Relaxed structures from a DFT study of La on Al's site in a stack of amorphous Al2O3 between Ru(0001) electrodes

They can include metastable forms and reference structures, such as a clean host or a free molecule. Learned potentials proposed many of the starting structures, and made any amorphous part.

A periodic cell (Al55LaO84Ru75), relaxed in r2SCAN:
215
Lattice="9.7515 0 0 0.3751 9.7442 0 0.039 -0.5959 27.3026" pbc="T T T"
Ru 3.457 0.332 0.025
Ru 8.694 1.643 0.013
Ru 1.551 2.292 0.02
Ru 4.127 2.897 0.02
Ru 9.472 4.209 0.017
Ru 2.257 4.93 0.04
Ru 4.887 5.48 0.005
Ru 0.447 6.775 0.026
Ru 5.641 8.147 0.047
Ru 6.071 0.975 0.056
Ru 6.429 5.109 2.036
Ru 2.667 9.004 2.041
Ru 7.56 0.549 2.072
Ru 0.423 1.188 2.051
Ru 3.045 1.864 2.11
Ru 5.662 2.522 2.08
Ru 8.293 3.146 2.051
Ru 1.146 3.787 2.121
Ru 3.789 4.438 2.094
Ru 9.054 5.756 2.074
Ru 1.921 6.413 2.073
Ru 4.535 7.033 2.076
Ru 7.182 7.704 2.052
Ru 9.806 8.346 2.053
Ru 5.298 9.643 2.073
Ru 3.406 0.351 4.21
Ru 6.048 1.008 4.212
Ru 8.677 1.647 4.201
Ru 1.551 2.283 4.24
Ru 4.167 2.947 4.218
Ru 6.795 3.597 4.2
Ru 9.405 4.25 4.213
Ru 2.297 4.893 4.222
Ru 4.924 5.55 4.204
Ru 7.54 6.203 4.212
Ru 0.401 6.849 4.208
Ru 3.05 7.51 4.191
Ru 5.668 8.14 4.206
Ru 8.303 8.796 4.204
Ru 1.17 9.442 4.22
Ru 4.897 -0.077 6.311
Ru 7.531 0.584 6.345
Ru 5.679 2.509 6.337
Ru 6.418 5.117 6.324
Ru 9.042 5.765 6.337
Ru 1.899 6.434 6.319
Ru 0.401 1.22 6.377
Ru 3.025 1.875 6.412
Ru 8.306 3.169 6.358
Ru 1.141 3.82 6.38
Ru 3.788 4.475 6.352
Ru 4.531 7.061 6.373
Ru 7.15 7.71 6.38
Ru 9.789 8.363 6.357
Ru 2.653 9.025 6.37
Ru 3.37 0.35 8.437
Ru 5.978 0.968 8.389
Ru 8.639 1.613 8.426
Ru 4.2 3.003 8.414
Ru 6.745 3.626 8.359
Ru 9.421 4.298 8.439
Ru 2.289 4.933 8.392
Ru 4.932 5.573 8.401
Ru 7.545 6.244 8.419
Ru 0.409 6.854 8.42
Ru 2.986 7.477 8.397
Ru 5.624 8.181 8.434
Ru 8.305 8.788 8.392
Ru 1.189 9.433 8.406
Ru 1.524 2.304 8.461
O 4.766 0.008 9.914
O 5.932 3.643 10.167
O 8.507 1.219 10.475
Al 2.52 4.127 10.672
Al 7.62 7.32 10.78
O 1.433 2.6 11.014
Al 9.394 2.604 11.059
O 8.719 4.284 11.086
Al 6.876 4.554 11.298
O 7.141 8.898 11.399
O 6.359 6.245 11.601
Al 5.126 0.05 11.657
O 3.809 3.758 11.901
Al 7.737 0.608 11.966
O 1.66 5.133 11.95
O 8.873 6.889 12.121
Al 9.693 5.333 12.168
O 6.172 1.352 12.334
O 3.795 1.204 12.452
Al 2.183 1.909 12.455
O 8.998 2.105 12.742
O 4.73 8.571 12.701
Al 5.117 2.764 12.777
O 6.669 3.774 12.862
Al 5.441 6.956 12.961
O 1.469 0.467 13.178
Al 2.904 4.667 13.247
O 8.85 9.392 13.29
O 4.037 6.065 13.462
Al 3.148 -0.162 13.666
Al 8.491 7.734 13.677
O 2.194 3.009 13.8
O 9.268 4.66 13.772
Al 9.577 0.836 14.011
Al 7.977 3.37 14.076
O 6.784 7.334 14.179
O 4.636 3.359 14.457
O 2.121 5.296 14.747
O 9.738 7.205 14.853
O 3.19 8.313 14.892
O 8.269 1.814 14.996
Al 0.411 5.45 15.082
O 3.562 0.85 15.195
Al 3.334 6.542 15.198
Al 3.16 2.595 15.28
O 7.181 4.208 15.505
O 0.383 0.09 15.559
O 4.982 6.078 15.83
Al 5.404 4.312 15.859
Al 6.314 7.414 15.94
Al 0.954 8.147 16.079
O 7.614 8.928 16.263
Al 7.47 0.975 16.361
O 1.726 2.437 16.424
Al 3.631 9.301 16.369
O 9.558 5.007 16.616
O 2.176 6.958 16.582
O 3.949 3.45 16.825
O 5.065 8.44 16.934
Al 0.681 1.149 17
O 6.104 1.733 17.012
Al 7.872 4.752 17.121
O 7.374 6.587 17.203
O 1.923 -0.122 17.561
O 8.755 1.214 17.602
O 6.097 4.38 17.677
Al 8.197 8.091 17.746
O 9.934 8.166 17.723
Al 2.549 2.812 17.953
Al 5.195 2.698 18.064
La 1.199 5.87 18.436
O 3.784 1.684 18.629
Al 5.376 8.028 18.606
O 0.921 2.102 18.837
O 8.577 3.972 18.792
O 7.046 8.579 19.009
O 2.365 4.081 19.123
O 4.613 6.545 19.142
Al 1.503 8.977 19.132
Al 8.812 2.113 19.164
Al 5.594 5.126 19.213
O 2.284 7.494 19.585
O 5.272 3.487 19.8
O 7.224 1.518 19.86
O 4.687 9.003 19.882
O 9.194 6.62 19.958
Al 3.569 0.988 20.244
O 9.845 9.25 20.189
Al 6.411 -0.013 20.346
Al 1.394 3.123 20.338
Al 8.519 5.004 20.329
O 6.82 5.712 20.283
O 2.037 0.182 20.45
Al 3.683 7.593 20.639
Al 6.335 2.675 20.927
Al 9.027 7.932 21.149
O 5.132 1.052 21.219
O 9.707 1.972 21.155
O 2.845 2.51 21.158
O 0.582 4.525 21.185
O 7.798 3.692 21.254
Al 0.725 0.356 21.632
O 7.684 9.079 21.709
O 5.025 7.086 21.789
Al 6.463 6.103 21.96
O 2.738 7.782 22.222
Al 8.504 2.562 22.425
O 8.117 6.607 22.388
O 10.028 8.673 22.61
O 6.601 2.275 22.67
Al 2.775 2.555 22.886
Al 0.714 4.66 22.953
Al 5.21 0.847 23.054
O 1.715 1.16 23.112
O 6.041 4.913 23.179
Al 4.251 7.624 23.318
Al 8.055 -0.301 23.413
O 3.904 -0.331 23.593
O 4.333 2.298 23.609
O 9.213 3.669 23.649
O 2.279 4.1 23.556
Al 1.622 7.618 23.61
O 8.774 1.272 23.685
O 0.562 6.204 23.775
Al 5.762 3.326 23.954
O 6.406 0.129 24.063
Al 8.624 6.556 24.093
O 5.772 7.323 24.271
O 3.143 6.644 24.367
Al 2.439 0.266 24.456
O 8.392 8.175 24.725
Al 6.002 5.712 24.9
O 1.685 8.787 24.945
Al 8.684 2.532 25.035
Al 2.993 5.003 25.011
O 6.937 2.913 25.197
O 4.738 4.474 25.15
O 7.724 5.586 25.192
Al 6.628 8.58 25.22
O 2.968 1.217 25.83
Ru 1.229 8.796 27.215
Ru 6.836 2.961 27.287
Ru 7.635 5.611 27.299
Ru 3.111 6.895 27.293
Ru 8.374 8.22 27.274

A periodic cell (Al55LaO84Ru75), relaxed in r2SCAN:
215
Lattice="9.7515 0 0 0.3751 9.7442 0 0.039 -0.5959 27.3026" pbc="T T T"
Ru 3.452 0.33 0.023
Ru 8.69 1.64 0.011
Ru 1.547 2.29 0.017
Ru 4.122 2.895 0.017
Ru 9.467 4.207 0.015
Ru 2.253 4.928 0.037
Ru 4.884 5.479 0.002
Ru 0.443 6.773 0.025
Ru 5.637 8.145 0.044
Ru 6.066 0.972 0.053
Ru 0.418 1.187 2.049
Ru 8.288 3.145 2.05
Ru 6.424 5.107 2.034
Ru 7.177 7.702 2.05
Ru 2.662 9.002 2.039
Ru 7.555 0.547 2.07
Ru 3.04 1.863 2.108
Ru 5.657 2.52 2.077
Ru 1.141 3.786 2.119
Ru 3.784 4.436 2.091
Ru 9.049 5.754 2.073
Ru 1.917 6.411 2.071
Ru 4.53 7.032 2.073
Ru 9.801 8.345 2.052
Ru 5.293 9.641 2.071
Ru 3.4 0.35 4.208
Ru 6.043 1.007 4.211
Ru 8.671 1.646 4.2
Ru 1.546 2.282 4.239
Ru 4.162 2.945 4.216
Ru 6.79 3.596 4.198
Ru 9.399 4.248 4.212
Ru 2.29 4.891 4.219
Ru 4.919 5.549 4.201
Ru 7.534 6.2 4.211
Ru 0.396 6.847 4.207
Ru 3.044 7.509 4.19
Ru 5.662 8.138 4.203
Ru 8.298 8.795 4.203
Ru 1.164 9.441 4.218
Ru 4.891 -0.078 6.309
Ru 7.525 0.583 6.343
Ru 5.673 2.51 6.334
Ru 3.781 4.473 6.349
Ru 6.411 5.115 6.323
Ru 9.036 5.764 6.337
Ru 1.893 6.432 6.317
Ru 0.395 1.219 6.375
Ru 3.02 1.872 6.409
Ru 8.298 3.168 6.358
Ru 1.134 3.818 6.379
Ru 4.526 7.059 6.369
Ru 7.144 7.708 6.378
Ru 9.783 8.362 6.356
Ru 2.647 9.024 6.368
Ru 3.367 0.347 8.435
Ru 5.971 0.968 8.387
Ru 8.635 1.609 8.424
Ru 4.19 2.999 8.41
Ru 6.739 3.623 8.36
Ru 9.413 4.297 8.439
Ru 2.286 4.932 8.391
Ru 4.921 5.577 8.397
Ru 7.538 6.239 8.418
Ru 0.402 6.853 8.419
Ru 2.981 7.474 8.395
Ru 5.617 8.179 8.431
Ru 8.298 8.786 8.391
Ru 1.183 9.432 8.405
Ru 1.521 2.302 8.459
O 4.768 0.004 9.913
O 5.973 3.595 10.182
O 8.518 1.214 10.474
Al 2.539 4.118 10.669
Al 7.635 7.308 10.777
O 1.449 2.591 11.011
Al 9.41 2.594 11.059
O 8.741 4.275 11.082
Al 6.898 4.54 11.298
O 7.154 8.888 11.39
O 6.376 6.231 11.597
Al 5.139 0.041 11.654
O 3.829 3.751 11.897
O 1.68 5.125 11.947
Al 7.75 0.596 11.962
O 8.889 6.879 12.117
Al 9.713 5.324 12.166
O 6.187 1.337 12.34
O 3.81 1.193 12.448
Al 2.197 1.897 12.451
O 9.017 2.096 12.742
O 4.747 8.56 12.7
Al 5.137 2.755 12.772
O 6.69 3.764 12.863
Al 5.458 6.945 12.957
O 1.484 0.455 13.176
Al 2.923 4.657 13.244
O 8.866 9.381 13.285
O 4.054 6.056 13.46
Al 3.164 -0.173 13.663
Al 8.51 7.723 13.675
O 2.211 2.999 13.794
O 9.287 4.651 13.77
Al 9.593 0.824 14.009
Al 7.997 3.359 14.075
O 6.803 7.322 14.174
O 4.653 3.35 14.452
O 2.14 5.283 14.745
O 9.759 7.194 14.85
O 3.203 8.304 14.892
O 8.286 1.802 14.995
Al 0.43 5.44 15.081
O 3.579 0.841 15.191
Al 3.352 6.531 15.196
Al 3.177 2.586 15.275
O 7.2 4.196 15.504
O 0.398 0.08 15.557
O 5.001 6.068 15.827
Al 5.422 4.301 15.855
Al 6.334 7.403 15.935
Al 0.978 8.137 16.074
O 7.631 8.916 16.258
Al 7.483 0.963 16.357
O 1.741 2.427 16.419
Al 3.649 9.293 16.365
O 9.577 4.997 16.615
O 2.194 6.944 16.581
O 3.965 3.44 16.821
O 5.083 8.43 16.93
Al 0.693 1.141 16.998
O 6.116 1.724 17.003
Al 7.89 4.74 17.12
O 7.393 6.575 17.198
O 1.941 -0.13 17.556
O 8.766 1.2 17.601
O 6.112 4.369 17.674
Al 8.217 8.08 17.741
O 9.954 8.156 17.718
Al 2.563 2.802 17.948
Al 5.21 2.687 18.06
La 1.21 5.863 18.435
O 3.797 1.676 18.625
Al 5.399 8.014 18.598
O 0.933 2.087 18.832
O 8.59 3.958 18.789
O 7.068 8.563 19.003
O 2.372 4.07 19.117
O 4.63 6.538 19.14
Al 1.52 8.969 19.123
Al 8.817 2.094 19.167
Al 5.606 5.115 19.209
O 2.308 7.489 19.576
O 5.28 3.478 19.796
O 7.221 1.5 19.854
O 4.731 9.002 19.883
O 9.204 6.611 19.952
Al 3.579 0.992 20.244
O 9.863 9.241 20.182
Al 6.392 -0.032 20.34
Al 1.398 3.114 20.33
Al 8.529 4.992 20.326
O 6.83 5.702 20.281
O 2.059 0.167 20.448
Al 3.699 7.594 20.637
Al 6.341 2.661 20.924
O 9.712 1.959 21.146
Al 9.032 7.927 21.139
O 5.133 1.056 21.226
O 2.848 2.505 21.154
O 7.806 3.677 21.246
O 0.588 4.515 21.18
Al 0.738 0.344 21.624
O 7.687 9.071 21.699
O 5.036 7.084 21.788
Al 6.472 6.097 21.957
O 2.748 7.778 22.218
Al 8.511 2.551 22.421
O 8.126 6.599 22.383
O 10.034 8.666 22.602
O 6.607 2.271 22.67
Al 2.78 2.55 22.883
Al 0.719 4.653 22.949
Al 5.215 0.844 23.056
O 1.721 1.152 23.105
O 6.048 4.91 23.177
Al 4.258 7.619 23.318
Al 8.06 -0.309 23.404
O 3.909 -0.335 23.594
O 4.337 2.296 23.609
O 9.218 3.66 23.644
O 2.283 4.095 23.553
Al 1.628 7.611 23.604
O 8.779 1.263 23.681
O 0.568 6.197 23.77
Al 5.768 3.323 23.951
O 6.412 0.122 24.058
Al 8.63 6.55 24.089
O 5.777 7.319 24.273
O 3.147 6.638 24.363
Al 2.441 0.261 24.454
O 8.399 8.17 24.719
Al 6.008 5.707 24.899
O 1.688 8.781 24.94
Al 8.688 2.524 25.031
Al 2.997 4.998 25.008
O 4.742 4.471 25.148
O 6.942 2.909 25.195
O 7.73 5.581 25.189
Al 6.637 8.576 25.218
O 2.964 1.216 25.827
Ru 1.225 8.794 27.213
Ru 6.833 2.959 27.285
Ru 7.632 5.608 27.297
Ru 3.107 6.893 27.29
Ru 8.37 8.218 27.274

A periodic cell (Al55LaO84Ru75), relaxed in r2SCAN:
215
Lattice="9.7515 0 0 0.3751 9.7442 0 0.039 -0.5959 27.3026" pbc="T T T"
Ru 3.467 0.34 0.039
Ru 8.703 1.654 0.019
Ru 1.555 2.307 0.03
Ru 4.139 2.914 0.033
Ru 9.478 4.221 0.022
Ru 2.262 4.941 0.047
Ru 4.895 5.491 0.01
Ru 7.605 6.218 0.008
Ru 0.454 6.787 0.034
Ru 6.078 0.984 0.063
Ru 5.647 8.16 0.052
Ru 6.434 5.119 2.042
Ru 2.673 9.015 2.049
Ru 7.566 0.561 2.079
Ru 0.429 1.199 2.058
Ru 3.051 1.877 2.12
Ru 5.669 2.534 2.087
Ru 8.298 3.158 2.055
Ru 1.151 3.798 2.127
Ru 3.796 4.451 2.101
Ru 9.06 5.767 2.081
Ru 1.927 6.425 2.08
Ru 4.54 7.044 2.08
Ru 7.187 7.716 2.058
Ru 9.812 8.356 2.061
Ru 5.304 9.653 2.08
Ru 3.411 0.362 4.215
Ru 6.052 1.018 4.216
Ru 8.682 1.658 4.205
Ru 1.556 2.295 4.246
Ru 4.172 2.958 4.224
Ru 6.801 3.607 4.203
Ru 9.41 4.26 4.218
Ru 2.3 4.903 4.226
Ru 4.928 5.562 4.207
Ru 7.545 6.212 4.216
Ru 0.406 6.86 4.213
Ru 3.055 7.521 4.196
Ru 5.671 8.151 4.209
Ru 8.309 8.806 4.209
Ru 1.174 9.454 4.225
Ru 4.9 -0.066 6.313
Ru 7.534 0.595 6.345
Ru 5.682 2.52 6.335
Ru 6.419 5.125 6.321
Ru 9.048 5.775 6.342
Ru 1.902 6.444 6.321
Ru 0.405 1.229 6.378
Ru 3.029 1.885 6.417
Ru 8.31 3.178 6.359
Ru 1.144 3.83 6.386
Ru 3.789 4.485 6.356
Ru 4.535 7.071 6.373
Ru 7.154 7.721 6.379
Ru 9.793 8.372 6.361
Ru 2.657 9.035 6.373
Ru 3.371 0.36 8.44
Ru 5.983 0.98 8.389
Ru 8.641 1.616 8.421
Ru 4.207 3.014 8.42
Ru 6.748 3.634 8.353
Ru 9.414 4.309 8.446
Ru 2.293 4.945 8.393
Ru 4.93 5.588 8.399
Ru 7.546 6.247 8.408
Ru 0.41 6.864 8.422
Ru 2.99 7.486 8.4
Ru 5.628 8.187 8.433
Ru 8.305 8.797 8.393
Ru 1.194 9.442 8.408
Ru 1.529 2.309 8.464
O 4.78 0.012 9.9
O 5.937 3.593 10.16
O 8.507 1.203 10.463
Al 2.534 4.084 10.65
Al 7.62 7.302 10.749
O 1.434 2.567 11
O 8.725 4.252 11.032
Al 9.399 2.574 11.066
Al 6.88 4.517 11.284
O 7.154 8.879 11.381
Al 5.139 0.027 11.643
O 6.366 6.211 11.558
O 3.809 3.702 11.885
O 1.672 5.1 11.913
Al 7.748 0.592 11.963
Al 9.702 5.319 12.096
O 8.88 6.874 12.064
O 6.179 1.319 12.338
O 3.805 1.172 12.444
Al 2.195 1.883 12.442
O 4.726 8.534 12.644
O 8.988 2.071 12.739
Al 5.126 2.729 12.779
O 6.677 3.741 12.847
Al 5.436 6.922 12.911
O 1.472 0.439 13.152
Al 2.915 4.628 13.22
O 8.853 9.376 13.284
O 4.05 6.016 13.411
Al 3.156 -0.196 13.633
Al 8.48 7.712 13.624
O 9.267 4.632 13.683
O 2.189 2.976 13.793
Al 9.597 0.803 14.015
Al 7.991 3.353 14.075
O 6.776 7.305 14.12
O 4.634 3.315 14.45
O 2.134 5.271 14.7
O 9.749 7.175 14.76
O 3.23 8.263 14.824
O 8.333 1.808 15.031
Al 0.422 5.425 14.969
O 3.535 0.803 15.186
Al 3.34 6.507 15.159
Al 3.15 2.549 15.275
O 0.419 0.035 15.55
O 7.184 4.197 15.478
Al 5.415 4.283 15.846
O 4.976 6.044 15.786
Al 6.286 7.4 15.876
Al 0.919 8.075 16.032
O 7.567 8.923 16.178
Al 3.586 9.223 16.332
Al 7.471 0.954 16.357
O 1.707 2.373 16.438
O 9.572 4.985 16.473
O 2.199 6.959 16.539
O 3.936 3.405 16.814
O 5.038 8.396 16.907
Al 0.655 1.089 17.021
O 6.103 1.719 16.985
Al 7.904 4.802 17.089
O 7.337 6.601 17.128
O 1.931 -0.171 17.582
O 8.729 0.966 17.647
O 9.891 8.036 17.644
O 6.088 4.363 17.651
Al 8.161 8.108 17.662
Al 2.566 2.759 17.928
Al 5.21 2.681 18.049
La 1.082 5.806 18.371
O 3.79 1.66 18.646
Al 5.377 7.959 18.559
O 8.648 4.412 18.683
O 0.852 1.924 18.88
O 7.039 8.511 18.981
O 2.253 3.998 19.078
Al 1.58 8.907 19.13
Al 5.665 5.092 19.214
O 4.641 6.494 19.171
Al 8.938 1.236 19.444
O 2.299 7.417 19.59
O 5.315 3.444 19.786
O 7.187 1.342 19.889
O 4.74 8.972 19.869
O 9.775 9.294 19.973
O 9.29 6.641 20.088
Al 3.542 0.98 20.257
Al 1.296 3.062 20.286
Al 8.534 5.028 20.311
O 6.83 5.71 20.338
Al 6.245 -0.139 20.354
O 2.047 0.085 20.518
Al 3.702 7.536 20.639
Al 6.399 2.612 20.875
O 2.761 2.466 21.147
Al 9.028 7.977 21.142
O 9.689 1.804 21.214
O 7.861 3.61 21.15
O 0.573 4.439 21.206
O 5.072 1.021 21.258
O 7.671 9.068 21.689
Al 0.886 0.377 21.828
O 5.051 7.114 21.814
Al 6.485 6.127 21.992
O 2.761 7.771 22.241
Al 8.505 2.554 22.424
O 8.114 6.641 22.438
O 10.054 8.718 22.538
O 6.612 2.281 22.645
Al 2.8 2.598 22.876
Al 0.715 4.657 22.949
Al 5.2 0.857 23.066
O 1.766 1.198 23.201
O 6.074 4.923 23.195
Al 4.275 7.633 23.344
Al 8.046 -0.288 23.391
O 3.91 -0.327 23.631
O 4.346 2.324 23.605
O 9.212 3.665 23.645
O 2.293 4.127 23.556
Al 1.666 7.588 23.633
O 8.78 1.27 23.705
O 0.574 6.209 23.768
Al 5.785 3.335 23.94
O 6.407 0.132 24.05
Al 8.644 6.575 24.114
O 5.785 7.329 24.31
O 3.161 6.652 24.395
Al 2.475 0.264 24.526
O 8.422 8.205 24.718
Al 6.029 5.709 24.919
O 1.68 8.796 24.927
Al 8.69 2.536 25.041
Al 3.009 5.003 25.027
O 6.944 2.919 25.193
O 4.753 4.481 25.154
O 7.752 5.599 25.211
Al 6.657 8.599 25.23
O 3.003 1.241 25.863
Ru 1.232 8.807 27.226
Ru 6.842 2.971 27.29
Ru 3.118 6.909 27.299
Ru 8.382 8.234 27.284

A periodic cell (Al56O84Ru75), relaxed in r2SCAN:
215
Lattice="9.7515 0 0 0.3751 9.7442 0 0.039 -0.5959 27.3026" pbc="T T T"
Ru 3.413 0.343 0.017
Ru 6.032 0.984 0.045
Ru 8.65 1.649 0.006
Ru 1.514 2.305 0.013
Ru 4.088 2.911 0.013
Ru 9.426 4.219 0.006
Ru 2.214 4.945 0.02
Ru 0.405 6.792 0.014
Ru 5.605 8.163 0.029
Ru 0.383 1.202 2.045
Ru 8.251 3.159 2.038
Ru 6.388 5.119 2.015
Ru 7.141 7.711 2.041
Ru 9.764 8.358 2.042
Ru 2.626 9.014 2.035
Ru 7.519 0.56 2.066
Ru 3.006 1.874 2.107
Ru 5.626 2.534 2.068
Ru 1.108 3.799 2.115
Ru 3.75 4.452 2.08
Ru 9.011 5.767 2.064
Ru 1.881 6.423 2.062
Ru 4.495 7.042 2.062
Ru 5.258 9.652 2.065
Ru 3.37 0.357 4.206
Ru 6.013 1.018 4.213
Ru 8.637 1.658 4.204
Ru 1.511 2.292 4.239
Ru 4.134 2.956 4.214
Ru 6.757 3.608 4.195
Ru 9.368 4.257 4.213
Ru 2.256 4.902 4.215
Ru 4.891 5.556 4.198
Ru 7.5 6.206 4.209
Ru 0.363 6.856 4.205
Ru 3.009 7.519 4.187
Ru 5.631 8.149 4.2
Ru 8.264 8.806 4.203
Ru 1.129 9.451 4.219
Ru 4.864 -0.073 6.312
Ru 5.647 2.522 6.344
Ru 3.75 4.482 6.35
Ru 6.378 5.117 6.333
Ru 9.005 5.769 6.348
Ru 1.861 6.436 6.321
Ru 7.496 0.591 6.357
Ru 0.363 1.227 6.382
Ru 2.994 1.873 6.4
Ru 8.262 3.174 6.373
Ru 1.106 3.825 6.379
Ru 4.498 7.063 6.362
Ru 7.116 7.711 6.379
Ru 9.752 8.367 6.363
Ru 2.616 9.031 6.37
Ru 3.358 0.346 8.438
Ru 5.937 0.972 8.402
Ru 4.13 2.994 8.396
Ru 6.718 3.621 8.393
Ru 9.394 4.301 8.447
Ru 2.271 4.931 8.413
Ru 4.881 5.59 8.401
Ru 7.509 6.238 8.428
Ru 0.372 6.858 8.428
Ru 2.955 7.471 8.396
Ru 5.59 8.178 8.433
Ru 8.273 8.785 8.398
Ru 1.15 9.44 8.41
Ru 8.622 1.611 8.453
Ru 1.51 2.305 8.457
O 4.766 -0.04 9.944
O 6.24 3.514 10.269
O 8.616 1.217 10.532
Al 2.673 4.068 10.705
Al 7.747 7.257 10.828
O 1.551 2.564 11.06
Al 9.515 2.57 11.161
O 8.894 4.259 11.164
Al 7.064 4.506 11.405
O 7.211 8.846 11.372
Al 5.177 -0.005 11.695
O 6.514 6.19 11.686
O 4.002 3.742 11.921
Al 7.804 0.528 11.964
O 1.832 5.103 11.979
O 9.021 6.833 12.159
O 6.26 1.291 12.347
Al 9.87 5.288 12.267
O 3.865 1.112 12.469
Al 2.271 1.834 12.501
O 9.15 2.091 12.848
Al 5.282 2.731 12.82
O 4.864 8.518 12.835
O 6.849 3.719 12.958
Al 5.632 6.915 13.076
O 1.545 0.407 13.235
Al 3.072 4.646 13.27
O 8.946 9.33 13.277
O 4.211 6.028 13.537
Al 3.204 -0.244 13.732
Al 8.687 7.668 13.733
O 2.384 2.981 13.795
O 9.468 4.605 13.883
Al 9.634 0.76 14.071
Al 8.157 3.289 14.167
O 6.993 7.299 14.27
O 4.843 3.269 14.516
O 2.307 5.236 14.792
O 9.983 7.151 14.846
O 3.112 8.246 15.019
O 8.287 1.686 15.057
O 3.64 0.787 15.219
Al 0.614 5.413 15.194
Al 3.295 2.556 15.291
Al 3.529 6.451 15.304
O 0.436 0.015 15.596
O 7.468 4.192 15.607
Al 5.639 4.275 15.876
O 5.204 6.034 15.86
Al 6.565 7.401 16.073
Al 1.226 8.085 16.076
O 1.758 2.391 16.358
Al 3.731 9.296 16.439
Al 7.516 0.827 16.475
O 7.772 8.774 16.524
O 2.392 6.763 16.733
O 3.975 3.459 16.803
O 9.9 5.197 16.854
O 5.145 8.377 16.908
Al 0.735 1.118 17.001
O 6.073 1.555 17.044
Al 8.124 4.745 17.256
O 7.458 6.474 17.382
O 1.922 -0.246 17.555
O 8.837 1.12 17.639
O 6.168 4.23 17.653
O 0.373 7.801 17.684
Al 2.494 2.991 17.849
Al 5.181 2.623 18.026
Al 1.433 6.065 18.074
Al 8.378 7.84 18.179
O 3.653 1.76 18.582
Al 5.301 7.964 18.6
O 0.955 2.135 18.848
O 8.65 4.085 18.818
O 2.038 4.459 18.761
Al 5.619 5.082 19.097
O 4.552 6.44 19.08
O 6.894 8.527 19.138
Al 1.409 8.729 19.054
Al 8.969 1.423 19.4
O 2.039 7.134 19.492
O 4.237 8.872 19.618
O 9.537 9.288 19.733
O 7.172 1.521 19.832
O 5.214 3.476 19.766
O 8.988 6.811 19.794
Al 3.338 0.869 20.089
Al 1.288 3.443 20.073
Al 8.543 5.089 20.244
O 6.772 5.674 20.231
Al 6.352 0.044 20.354
O 1.781 0.054 20.429
Al 3.532 7.383 20.489
Al 6.457 2.841 20.791
O 2.602 2.591 20.984
O 4.893 0.806 21.121
Al 8.918 8.023 21.091
O 9.498 1.786 21.184
O 0.51 4.628 21.159
O 7.842 3.799 21.291
O 4.975 7.092 21.677
O 7.658 9.185 21.706
Al 0.778 0.466 21.806
Al 6.413 6.103 21.878
O 2.665 7.659 22.115
O 8.056 6.681 22.31
Al 8.432 2.574 22.425
O 10.003 8.747 22.448
O 6.51 2.251 22.501
Al 2.728 2.662 22.718
Al 5.082 0.817 22.924
Al 0.652 4.706 22.92
O 1.72 1.259 23.117
O 5.994 4.917 23.114
Al 4.193 7.608 23.207
Al 7.949 -0.219 23.387
O 3.797 -0.356 23.53
O 4.26 2.318 23.461
O 2.24 4.166 23.481
Al 1.597 7.613 23.549
O 9.191 3.68 23.63
O 8.708 1.31 23.724
O 0.481 6.254 23.732
Al 5.701 3.311 23.853
O 6.276 0.178 24.013
Al 8.545 6.62 24.027
O 5.711 7.325 24.199
O 3.092 6.673 24.327
Al 2.414 0.299 24.449
O 8.312 8.238 24.65
Al 5.954 5.706 24.825
O 1.611 8.835 24.837
Al 8.63 2.601 25.035
Al 2.949 5.028 24.968
O 6.871 2.943 25.118
O 4.683 4.479 25.095
O 7.674 5.637 25.144
Al 6.533 8.605 25.161
O 2.954 1.226 25.826
Ru 1.178 8.813 27.206
Ru 6.791 2.974 27.251
Ru 4.884 4.898 27.279
Ru 7.594 5.624 27.272
Ru 3.066 6.909 27.282
Ru 8.32 8.235 27.267
